Relaxed structures: Cs2Zn2STe2

Films of Cs2Zn2STe2 with (110) faces were cut to different thicknesses. Each has the bulk's composition, and bare surfaces. Indices refer to the conventional cell of the ordered crystal (C2/m). The in-plane lattice was held at the bulk's, and all atoms relaxed.

Cs2Zn2STe2 (C2/m), relaxed in PBEsol:
{"group": "C2/m", "cell": {"a": 13.897, "b": 4.396, "c": 8.837, "beta": 121.68}, "sites": [["Cs", "4i", 0.0581, 0.5, 0.3212], ["S", "2a", 0, 0, 0], ["Te", "4i", 0.1984, 0, 0.7671], ["Zn", "4i", 0.181, 0, 0.0618]]}

Cs2Zn2STe2 (C2/m), relaxed in r2SCAN:
{"group": "C2/m", "cell": {"a": 14.058, "b": 4.451, "c": 8.982, "beta": 121.41}, "sites": [["Cs", "4i", 0.0586, 0.5, 0.3237], ["S", "2a", 0, 0, 0], ["Te", "4i", 0.201, 0, 0.7717], ["Zn", "4i", 0.1795, 0, 0.0607]]}

The (110) surface of Cs2Zn2STe2 (C2/m), 4.1 Å film, relaxed in HSE06:
7
Lattice="7.4071 -0.0179 0 -2.9283 7.8381 0 0 0 16.642" pbc="T T F"
Cs 3.02 5.652 6.747
Te -0.607 6.685 7.401
Zn 0.879 0.808 8.294
Zn 3.829 0.752 8.348
S 6.058 0.771 8.321
Te 2.387 2.712 9.241
Cs -1.24 3.745 9.895

The (110) surface of Cs2Zn2STe2 (C2/m), 4.1 Å film, relaxed in PBEsol:
7
Lattice="7.2877 0 0 -2.8626 7.6497 0 0 0 16.642" pbc="T T F"
Cs 3.007 5.528 6.759
Te -0.571 6.492 7.385
Zn 3.752 0.743 8.348
Zn 0.884 0.791 8.294
S 5.962 0.767 8.321
Te 2.344 2.692 9.257
Cs -1.234 3.656 9.883

The (110) surface of Cs2Zn2STe2 (C2/m), 4.1 Å film, relaxed in r2SCAN:
7
Lattice="7.3726 -0.0069 0 -2.9031 7.7978 0 0 0 16.642" pbc="T T F"
Cs 3.035 5.616 6.718
Te -0.587 6.657 7.393
Zn 0.877 0.804 8.297
Zn 3.812 0.755 8.345
S 6.031 0.776 8.321
Te 2.373 2.7 9.249
Cs -1.25 3.741 9.924

The (110) surface of Cs2Zn2STe2 (C2/m), 8.2 Å film, relaxed in HSE06:
14
Lattice="7.4071 -0.0179 0 -2.9283 7.8381 0 0 0 20.7626" pbc="T T F"
Cs 3.14 5.666 6.51
Te -0.477 6.721 7.496
S 6.228 0.906 7.791
Zn 4.017 0.833 8.14
Zn 0.786 0.432 8.921
Te 2.525 2.7 9.234
Cs -1.23 3.726 9.743
Cs 1.661 6.46 11.02
Te -2.095 7.485 11.528
Zn 2.572 1.916 11.841
Zn 6.748 1.497 12.623
S 4.538 1.424 12.971
Te 0.907 3.465 13.267
Cs 4.698 4.502 14.253

The (110) surface of Cs2Zn2STe2 (C2/m), 8.2 Å film, relaxed in PBEsol:
14
Lattice="7.2877 0 0 -2.8626 7.6497 0 0 0 20.7626" pbc="T T F"
Cs 3.142 5.52 6.603
Te -0.431 6.53 7.539
S 6.156 0.939 7.782
Zn 3.973 0.826 8.165
Zn 0.786 0.432 8.937
Te 2.482 2.665 9.256
Cs -1.21 3.624 9.804
Cs 1.658 6.327 10.959
Te -2.035 7.286 11.506
Zn 2.524 1.869 11.825
Zn 6.625 1.475 12.598
S 4.442 1.362 12.981
Te 0.879 3.421 13.224
Cs 4.593 4.431 14.16

The (110) surface of Cs2Zn2STe2 (C2/m), 8.2 Å film, relaxed in r2SCAN:
14
Lattice="7.3726 -0.0069 0 -2.9031 7.7978 0 0 0 20.7626" pbc="T T F"
Cs 3.144 5.616 6.513
Te -0.483 6.691 7.489
S 6.175 0.893 7.851
Zn 3.973 0.832 8.16
Zn 0.773 0.417 8.943
Te 2.485 2.703 9.226
Cs -1.253 3.713 9.811
Cs 1.696 6.427 10.952
Te -2.042 7.437 11.537
Zn 2.573 1.925 11.82
Zn 6.747 1.503 12.603
S 4.544 1.443 12.912
Te 0.926 3.448 13.274
Cs 4.671 4.517 14.25

The (110) surface of Cs2Zn2STe2 (C2/m), 12.4 Å film, relaxed in HSE06:
21
Lattice="7.4071 -0.0179 0 -2.9283 7.8381 0 0 0 24.8833" pbc="T T F"
Cs 3.124 5.63 6.429
Te -0.542 6.654 7.526
S 6.147 0.781 7.863
Zn 3.919 0.812 8.12
Zn 0.756 0.396 8.938
Te 2.418 2.731 9.107
Cs -1.273 3.557 9.922
Cs 1.845 6.414 10.777
Te -1.975 7.492 11.571
Zn 2.559 1.908 11.696
S 4.708 1.559 12.442
Zn 6.857 1.21 13.187
Te 1.056 3.482 13.312
Cs 4.643 4.543 14.107
Cs 0.354 7.418 14.961
Te 6.998 0.388 15.776
Zn 1.253 2.741 15.945
Zn 5.497 2.307 16.764
S 3.27 2.337 17.02
Te -0.377 4.32 17.358
Cs 3.364 5.326 18.454

The (110) surface of Cs2Zn2STe2 (C2/m), 12.4 Å film, relaxed in PBEsol:
21
Lattice="7.2877 0 0 -2.8626 7.6497 0 0 0 24.8833" pbc="T T F"
Cs 3.119 5.492 6.547
Te -0.495 6.455 7.604
S 6.076 0.824 7.892
Zn 3.874 0.794 8.188
Zn 0.754 0.386 8.991
Te 2.373 2.694 9.148
Cs -1.243 3.47 9.998
Cs 1.843 6.268 10.792
Te -1.909 7.283 11.582
Zn 2.511 1.88 11.7
S 4.636 1.534 12.442
Zn 6.761 1.189 13.184
Te 1.031 3.435 13.301
Cs 4.567 4.45 14.091
Cs 0.365 7.248 14.885
Te 6.899 0.375 15.735
Zn 1.23 2.683 15.892
Zn 5.398 2.275 16.695
S 3.196 2.244 16.991
Te -0.384 4.263 17.279
Cs 3.29 5.226 18.337

The (110) surface of Cs2Zn2STe2 (C2/m), 12.4 Å film, relaxed in r2SCAN:
21
Lattice="7.3726 -0.0069 0 -2.9031 7.7978 0 0 0 24.8833" pbc="T T F"
Cs 3.14 5.59 6.441
Te -0.519 6.64 7.525
S 6.126 0.8 7.893
Zn 3.913 0.818 8.15
Zn 0.758 0.397 8.955
Te 2.416 2.731 9.122
Cs -1.254 3.569 9.96
Cs 1.856 6.375 10.765
Te -1.945 7.454 11.572
Zn 2.554 1.909 11.699
S 4.688 1.559 12.442
Zn 6.823 1.209 13.184
Te 1.046 3.469 13.312
Cs 4.618 4.54 14.118
Cs 0.355 7.354 14.924
Te 6.961 0.387 15.761
Zn 1.247 2.728 15.929
Zn 5.464 2.3 16.733
S 3.251 2.318 16.991
Te -0.379 4.283 17.358
Cs 3.333 5.326 18.442
